Relaxed crystal structures

Sc5In3 (R-3m), relaxed in r2SCAN:
{"group": "R-3m", "cell": {"a": 4.944, "c": 26.204}, "sites": [["Sc", "3a", 0, 0, 0], ["Sc", "6c", 0, 0, 0.2603], ["In", "6c", 0, 0, 0.3832], ["Sc", "6c", 0, 0, 0.1277], ["In", "3b", 0, 0, 0.5]]}

Pd5In4 (I4/mmm), relaxed in r2SCAN:
{"group": "I4/mmm", "cell": {"a": 3.304, "c": 28.282}, "sites": [["Pd", "2a", 0, 0, 0], ["Pd", "4e", 0, 0, 0.1125], ["Pd", "4e", 0, 0, 0.221], ["In", "4e", 0, 0, 0.4432], ["In", "4e", 0, 0, 0.3282]]}

Pd5In4 (P-3m1), relaxed in r2SCAN:
{"group": "P-3m1", "cell": {"a": 4.55, "c": 8.629}, "sites": [["Pd", "1a", 0, 0, 0], ["In", "2c", 0, 0, 0.3329], ["In", "2d", "1/3", "2/3", 0.1106], ["Pd", "2d", "1/3", "2/3", 0.4312], ["Pd", "2d", "1/3", "2/3", 0.781]]}

Pd5In4 (P4/m), relaxed in r2SCAN:
{"group": "P4/m", "cell": {"a": 6.996, "c": 3.374}, "sites": [["Pd", "1a", 0, 0, 0], ["In", "4j", 0.3887, 0.2014, 0], ["Pd", "4k", 0.1044, 0.3098, 0.5]]}

Pd6In5 (P3m1), relaxed in r2SCAN:
{"group": "P3m1", "cell": {"a": 4.546, "c": 11.16}, "sites": [["Pd", "1a", 0, 0, 0], ["Pd", "1a", 0, 0, 0.254], ["Pd", "1a", 0, 0, 0.5046], ["In", "1a", 0, 0, 0.748], ["In", "1b", "1/3", "2/3", 0.1102], ["Pd", "1b", "1/3", "2/3", 0.3587], ["In", "1b", "1/3", "2/3", 0.6002], ["Pd", "1b", "1/3", "2/3", 0.8458], ["Pd", "1c", "2/3", "1/3", 0.1558], ["In", "1c", "2/3", "1/3", 0.4035], ["In", "1c", "2/3", "1/3", 0.9124]]}
